Relaxed crystal structures

Ba5In4Sb6 (Pmmn), relaxed in r2SCAN+rVV10:
{"group": "Pmmn", "origin": 2, "cell": {"a": 14.35, "b": 18.44, "c": 8.311}, "sites": [["Ba", "2a", 0.25, 0.25, 0.0721], ["Ba", "2b", 0.25, 0.75, 0.7067], ["Ba", "4e", 0.25, 0.0022, 0.7392], ["Ba", "4f", 0.6004, 0.25, 0.736], ["Ba", "8g", 0.0867, 0.5007, 0.2401], ["In", "8g", 0.0654, 0.6691, 0.8982], ["In", "8g", 0.0954, 0.1722, 0.5667], ["Sb", "4e", 0.25, 0.1167, 0.398], ["Sb", "4e", 0.25, 0.6256, 0.0561], ["Sb", "8g", 0.0782, 0.6172, 0.5766], ["Sb", "8g", 0.0855, 0.1206, 0.9057]]}

InSb3S6 (P21/m), relaxed in r2SCAN+rVV10:
{"group": "P2_1/m", "cell": {"a": 12.173, "b": 3.773, "c": 10.861, "beta": 92.46}, "sites": [["In", "2e", 0.5322, 0.25, 0.1403], ["Sb", "2e", 0.6535, 0.75, 0.4175], ["Sb", "2e", 0.0306, 0.25, 0.331], ["Sb", "2e", 0.144, 0.75, 0.0425], ["S", "2e", 0.6268, 0.75, 0.0193], ["S", "2e", 0.7216, 0.25, 0.2844], ["S", "2e", 0.4732, 0.75, 0.3062], ["S", "2e", 0.1245, 0.75, 0.4516], ["S", "2e", 0.1995, 0.25, 0.2034], ["S", "2e", 0.9579, 0.75, 0.126]]}

InSb3S6 (C2/m), relaxed in r2SCAN+rVV10:
{"group": "C2/m", "cell": {"a": 6.727, "b": 11.682, "c": 12.417, "beta": 100.45}, "sites": [["In", "4g", 0, 0.3346, 0], ["Sb", "4i", 0.4184, 0, 0.2693], ["Sb", "8j", 0.4211, 0.3337, 0.2673], ["S", "4i", 0.6975, 0, 0.1187], ["S", "8j", 0.7115, 0.3261, 0.1204], ["S", "4i", 0.1318, 0, 0.3867], ["S", "8j", 0.1248, 0.3333, 0.3816]]}

InSb2Se4I (C2/m), relaxed in r2SCAN:
{"group": "C2/m", "cell": {"a": 16.637, "b": 3.994, "c": 10.471, "beta": 123.09}, "sites": [["In", "2a", 0, 0, 0], ["Sb", "4i", 0.4017, 0, 0.6285], ["Se", "4i", 0.5641, 0, 0.8936], ["Se", "4i", 0.8271, 0, 0.7112], ["I", "2c", 0, 0, 0.5]]}

InSb2Se4I (C2/m), relaxed in r2SCAN:
{"group": "C2/m", "cell": {"a": 13.293, "b": 4, "c": 9.901, "beta": 117.43}, "sites": [["In", "2a", 0, 0, 0], ["Sb", "4i", 0.785, 0, 0.2341], ["Se", "4i", 0.6196, 0, 0.9414], ["Se", "4i", 0.1711, 0, 0.2932], ["I", "2d", 0.5, 0, 0.5]]}

InSb2Se2S2Cl (C2/m), relaxed in r2SCAN+rVV10:
{"group": "C2/m", "cell": {"a": 12.415, "b": 3.888, "c": 9.174, "beta": 117.28}, "sites": [["In", "2a", 0, 0, 0], ["Sb", "4i", 0.7984, 0, 0.2475], ["S", "4i", 0.6258, 0, 0.9501], ["Se", "4i", 0.1731, 0, 0.3115], ["Cl", "2d", 0.5, 0, 0.5]]}

InSb2Se4Cl (C2/m), relaxed in r2SCAN:
{"group": "C2/m", "cell": {"a": 21.177, "b": 3.998, "c": 12.152, "beta": 118.54}, "sites": [["In", "4i", 0.1651, 0, 0.4443], ["Sb", "4i", 0.2031, 0, 0.0898], ["Sb", "4i", 0.4526, 0, 0.2248], ["Se", "4i", 0.0386, 0, 0.224], ["Se", "4i", 0.1818, 0, 0.8597], ["Se", "4i", 0.2891, 0, 0.6558], ["Se", "4i", 0.4022, 0, 0.9823], ["Cl", "4i", 0.388, 0, 0.4726]]}

InSb2SeS3Cl (P2/m), relaxed in r2SCAN+rVV10:
{"group": "P2/m", "cell": {"a": 12.535, "b": 3.882, "c": 8.496, "beta": 115.45}, "sites": [["In", "1a", 0, 0, 0], ["In", "1e", 0.5, 0.5, 0], ["Sb", "2n", 0.2938, 0.5, 0.2766], ["Sb", "2m", 0.7845, 0, 0.2773], ["Se", "2n", 0.1283, 0.5, 0.9378], ["S", "2m", 0.6259, 0, 0.9536], ["S", "2m", 0.1702, 0, 0.3191], ["S", "2n", 0.6614, 0.5, 0.3208], ["Cl", "1g", 0.5, 0, 0.5], ["Cl", "1f", 0, 0.5, 0.5]]}

Bi2In3Sb4S12Cl3 (C2/m), relaxed in r2SCAN+rVV10:
{"group": "C2/m", "cell": {"a": 37.019, "b": 3.863, "c": 8.518, "beta": 115.39}, "sites": [["In", "2a", 0, 0, 0], ["In", "4i", 0.3335, 0, -0.0013], ["Sb", "4i", 0.2634, 0, 0.2632], ["Sb", "4i", 0.5983, 0, 0.2685], ["Bi", "4i", 0.9311, 0, 0.2769], ["S", "4i", 0.2089, 0, 0.9474], ["S", "4i", 0.5422, 0, 0.9483], ["S", "4i", 0.8751, 0, 0.9443], ["S", "4i", 0.0562, 0, 0.3149], ["S", "4i", 0.3864, 0, 0.3188], ["S", "4i", 0.7228, 0, 0.315], ["Cl", "4i", 0.1665, 0, 0.4962], ["Cl", "2d", 0.5, 0, 0.5]]}
